Relaxed surfaces of YbSc4O6 (Cmcm)

Miller indices refer to the conventional cell with roughly a = 3.1 Å, b = 10.3 Å, c = 15.8 Å. A slab's termination, or an adsorbate's site, needn't be the most stable one. Unless it was free, the lattice is the bulk crystal's, which may come from another functional.

A (130) slab (60 O, 40 Sc and 10 Yb atoms), relaxed in PBEsol:
110
Lattice="6.932 0 0 0 15.6316 0 0 0 26.9819" pbc="T T F"
O 6.141 3.908 7.57
Yb 3.872 3.908 7.759
O 1.97 2.499 8.117
O 1.97 5.317 8.117
Sc 6.859 2.189 8.299
Sc 6.859 5.627 8.299
O 4.83 1.34 8.567
O 4.83 6.476 8.567
Sc 2.721 0.777 8.793
Sc 2.721 7.039 8.793
O 0.659 0.058 8.911
O 0.659 7.758 8.911
Sc 5.514 8.416 9.157
Sc 5.514 15.031 9.157
O 3.441 8.999 9.29
O 3.441 14.449 9.29
Sc 1.446 9.851 9.56
Sc 1.446 13.596 9.56
O 6.297 10.207 9.743
O 6.297 13.24 9.743
O 4.12 3.908 9.924
O 2.199 11.724 9.866
Yb 4.541 11.724 9.986
Yb 1.858 3.908 10.057
O 6.863 2.542 10.32
O 6.863 5.274 10.32
Sc 4.8 2.115 10.608
Sc 4.8 5.701 10.608
O 2.766 1.383 10.796
O 2.766 6.433 10.796
Sc 0.691 0.681 11.044
Sc 0.691 7.135 11.044
O 5.516 0.03 11.177
O 5.516 7.786 11.177
Sc 3.446 8.482 11.409
Sc 3.446 14.965 11.409
O 1.416 9.216 11.549
O 1.416 14.232 11.549
Sc 6.295 9.867 11.849
Sc 6.295 13.58 11.849
O 4.22 10.346 11.981
O 4.22 13.102 11.981
O 2.063 3.908 12.285
O 0.041 11.724 12.349
Yb 2.312 11.724 12.278
Yb 6.729 3.908 12.38
O 4.798 2.537 12.695
O 4.798 5.278 12.695
Sc 2.718 2.082 12.871
Sc 2.718 5.734 12.871
O 0.667 1.442 13.08
O 0.667 6.374 13.08
Sc 5.575 0.669 13.31
Sc 5.575 7.146 13.31
O 3.463 0 13.491
O 3.463 7.816 13.491
Sc 1.352 8.485 13.672
Sc 1.352 14.962 13.672
O 6.259 9.258 13.902
O 6.259 14.19 13.902
Sc 4.208 9.898 14.11
Sc 4.208 13.549 14.11
O 2.128 10.353 14.287
O 2.128 13.094 14.287
O 6.886 3.908 14.633
Yb 0.198 11.724 14.602
Yb 4.614 3.908 14.704
O 4.864 11.724 14.697
O 2.707 2.53 15.001
O 2.707 5.286 15.001
Sc 0.632 2.051 15.133
Sc 0.632 5.764 15.133
O 5.511 1.4 15.433
O 5.511 6.416 15.433
Sc 3.48 0.666 15.573
Sc 3.48 7.149 15.573
O 1.411 7.846 15.804
O 1.411 15.602 15.804
Sc 6.235 8.496 15.938
Sc 6.235 14.951 15.938
O 4.161 9.199 16.186
O 4.161 14.249 16.186
Sc 2.126 9.931 16.374
Sc 2.126 13.517 16.374
O 0.064 10.358 16.662
O 0.064 13.09 16.662
Yb 5.068 11.724 16.925
Yb 2.385 3.908 16.996
O 4.728 3.908 17.116
O 2.807 11.724 17.058
O 0.63 2.392 17.239
O 0.63 5.424 17.239
Sc 5.481 2.036 17.422
Sc 5.481 5.78 17.422
O 3.486 1.183 17.692
O 3.486 6.633 17.692
Sc 1.412 0.601 17.825
Sc 1.412 7.215 17.825
O 6.268 7.874 18.071
O 6.268 15.573 18.071
Sc 4.206 8.593 18.188
Sc 4.206 14.855 18.188
O 2.097 9.155 18.415
O 2.097 14.292 18.415
Sc 0.068 10.004 18.683
Sc 0.068 13.443 18.683
O 4.957 10.315 18.865
O 4.957 13.132 18.865
Yb 3.054 11.724 19.222
O 0.785 11.724 19.412

A (013) slab (60 O, 40 Sc and 10 Yb atoms), relaxed in PBEsol:
110
Lattice="3.1005 0 0 0 34.5772 0 0 0 26.6958" pbc="T T F"
Sc 1.55 2.563 7.698
Sc 0 5.395 7.663
O 1.55 17.501 8.519
O 1.55 20.661 8.481
Yb 0 34.159 8.609
O 0 3.727 8.686
O 0 14.682 8.708
O 1.55 23.506 8.696
O 1.55 29.48 8.687
O 1.55 32.455 8.744
O 1.55 11.854 8.772
Sc 0 21.934 8.835
O 1.55 6.273 8.886
O 0 9.021 8.876
Sc 0 24.961 8.875
O 1.55 26.446 8.866
Sc 0 28.001 8.909
Sc 0 30.976 8.923
O 1.55 1.15 9.039
Yb 0 18.903 9.082
Sc 1.55 15.782 9.313
Sc 0 12.85 9.462
Sc 1.55 9.995 9.603
Sc 0 7.305 10.004
Yb 1.55 4.261 10.461
O 0 21.887 10.827
O 0 16.422 10.923
O 0 24.977 10.878
O 0 11.096 11.008
O 1.55 13.71 10.981
O 1.55 19.214 10.964
Sc 1.55 29.479 10.991
Sc 1.55 32.586 10.979
O 0 34.148 11.027
Sc 1.55 1.132 11.097
O 1.55 8.378 11.058
O 0 27.935 11.112
O 0 31.059 11.106
Sc 1.55 26.471 11.168
O 0 2.593 11.302
O 0 5.667 11.326
Yb 1.55 23.321 11.639
Sc 0 20.215 12.021
Sc 1.55 17.453 12.065
Sc 1.55 11.842 12.249
Sc 0 14.672 12.152
Yb 0 8.768 12.786
O 1.55 29.581 13.126
O 1.55 26.394 13.188
O 1.55 32.534 13.2
O 1.55 1.052 13.348
Sc 0 5.673 13.315
O 0 12.931 13.279
O 0 18.34 13.348
O 1.55 21.081 13.328
Sc 0 34.071 13.285
Sc 0 2.609 13.411
O 1.55 15.6 13.367
O 0 23.749 13.416
Sc 0 31.007 13.381
O 1.55 4.146 13.495
O 1.55 10.286 13.508
O 1.55 7.099 13.569
Yb 0 27.913 13.91
Sc 1.55 24.838 14.447
Sc 0 22.009 14.544
Sc 1.55 19.227 14.63
Sc 0 16.466 14.674
Yb 1.55 13.359 15.057
O 0 31.014 15.37
O 0 34.087 15.394
Sc 1.55 10.209 15.528
Sc 1.55 0.971 15.599
O 0 5.621 15.59
O 0 8.746 15.584
O 1.55 28.303 15.638
O 0 2.533 15.669
Sc 1.55 4.095 15.717
Sc 1.55 7.201 15.705
O 1.55 17.467 15.732
O 1.55 22.971 15.715
O 0 25.584 15.688
O 0 11.704 15.817
O 0 20.258 15.773
O 0 14.793 15.868
Yb 1.55 32.419 16.235
Sc 0 29.375 16.692
Sc 1.55 26.686 17.092
Sc 0 23.831 17.234
Sc 1.55 20.899 17.383
Yb 0 17.778 17.614
O 1.55 0.954 17.657
Sc 0 5.704 17.773
Sc 0 8.68 17.786
O 1.55 10.235 17.83
Sc 0 11.72 17.82
O 0 27.66 17.82
O 1.55 30.408 17.809
Sc 0 14.746 17.861
O 1.55 24.826 17.924
O 1.55 4.226 17.952
O 1.55 7.201 18.009
O 1.55 13.175 18
O 0 21.999 17.988
O 0 32.954 18.01
Yb 0 2.522 18.087
O 1.55 16.02 18.215
O 1.55 19.18 18.176
Sc 0 31.286 19.033
Sc 1.55 34.118 18.997

A (025) slab (48 O, 32 Sc and 8 Yb atoms), relaxed in PBEsol with the first 35 atoms held:
88
Lattice="3.1005 0 0 1.5502 30.082 0 0 0 25.8711" pbc="T T F"
Sc 3.1 13.282 11.208
O 1.55 14.803 11.291
Yb 3.1 10.117 11.415
Sc 3.1 16.337 11.416
Sc 1.55 28.799 11.497
Sc 1.55 1.519 11.552
Sc 3.1 4.195 11.595
Sc 1.55 6.997 11.649
O 1.55 17.898 11.573
Sc 3.1 19.459 11.731
Yb 3.1 25.679 11.732
O 1.55 20.993 11.856
Sc 3.1 22.514 11.939
O 1.55 23.942 12.306
O 1.55 27.092 12.591
O 3.1 29.782 12.596
O 3.1 2.336 12.856
O 1.55 5.053 12.909
O 3.1 7.77 12.962
O 1.55 10.406 13.222
O 3.1 13.096 13.227
O 3.1 16.246 13.512
Sc 1.55 17.674 13.879
O 3.1 19.195 13.962
Yb 1.55 14.509 14.086
Sc 1.55 20.729 14.087
Sc 1.55 3.109 14.168
Sc 3.1 5.911 14.223
O 3.1 22.29 14.244
Sc 1.55 8.587 14.266
Sc 3.1 11.389 14.321
Sc 1.55 23.851 14.402
Yb 1.55 30.071 14.403
O 3.1 25.385 14.527
Sc 1.55 26.906 14.61
O 3.1 4.52 8.025
O 1.55 28.979 7.981
O 1.55 1.704 8.067
O 3.1 7.689 8.142
Sc 1.55 8.943 8.56
O 3.1 10.53 8.554
Sc 3.1 2.77 8.736
Yb 1.55 5.894 8.658
Sc 1.55 11.988 8.807
Sc 1.55 27.175 8.807
Sc 3.1 29.944 8.751
Sc 3.1 24.367 8.861
O 3.1 13.479 8.95
Sc 1.55 15.033 9.118
O 3.1 16.537 9.111
Sc 1.55 17.997 9.44
Yb 1.55 21.179 9.368
O 3.1 19.487 9.462
O 3.1 22.696 9.906
O 1.55 25.38 9.922
O 3.1 28.076 10.199
O 3.1 0.599 10.303
O 1.55 3.286 10.377
O 1.55 8.728 10.537
O 3.1 6.035 10.56
O 1.55 11.832 10.813
O 3.1 28.352 15.007
O 1.55 1.379 15.282
O 3.1 4.071 15.257
O 1.55 6.817 15.435
O 3.1 9.503 15.499
O 1.55 12.105 15.641
O 3.1 14.84 15.869
O 1.55 17.494 15.881
O 1.55 20.675 16.34
Sc 3.1 22.176 16.376
Yb 3.1 18.95 16.513
O 1.55 23.636 16.705
Sc 3.1 25.145 16.701
O 1.55 26.703 16.867
Sc 1.55 15.754 16.979
Sc 3.1 28.194 17.012
Sc 3.1 7.33 17.083
Sc 1.55 10.243 17.057
Sc 3.1 13.059 17.134
Yb 1.55 4.205 17.161
Sc 1.55 1.157 17.259
O 1.55 29.652 17.267
O 3.1 2.41 17.677
O 1.55 8.393 17.74
O 3.1 5.578 17.793
O 3.1 11.178 17.833
O 1.55 13.997 17.943

A (001) slab (24 O, 16 Sc and 4 Yb atoms), relaxed in PBEsol:
44
Lattice="3.1005 0 0 0 10.2807 0 0 0 30.8716" pbc="T T F"
O 0 2.15 7.628
Yb 1.55 3.615 7.587
O 0 4.863 8.828
O 1.55 10.027 9.111
Sc 0 1.008 9.161
Sc 1.55 6.07 9.67
O 1.55 2.304 10.241
O 0 7.51 10.222
Sc 1.55 8.892 10.732
Sc 0 3.791 10.779
O 1.55 5.064 11.597
O 0 10.222 11.567
Sc 1.55 1.375 12.178
Sc 0 6.483 12.194
O 0 2.747 12.826
O 1.55 7.953 12.812
Sc 1.55 4.106 13.584
Sc 0 9.198 13.643
O 1.55 0.346 13.988
O 0 5.516 14.083
Yb 0 1.523 15.399
O 1.55 3.186 15.429
O 0 8.326 15.442
Yb 1.55 6.663 15.473
O 1.55 0.375 16.788
O 0 5.486 16.883
Sc 1.55 4.057 17.228
Sc 0 9.247 17.288
O 1.55 7.887 18.045
O 0 2.813 18.059
Sc 1.55 1.343 18.677
Sc 0 6.515 18.693
O 1.55 5.082 19.305
O 0 10.204 19.274
Sc 0 3.752 20.139
Sc 1.55 8.931 20.093
O 1.55 2.37 20.65
O 0 7.444 20.631
Sc 0 0.93 21.202
Sc 1.55 6.148 21.711
O 0 4.887 21.761
O 1.55 10.004 22.044
O 1.55 7.291 23.243
Yb 0 8.755 23.284
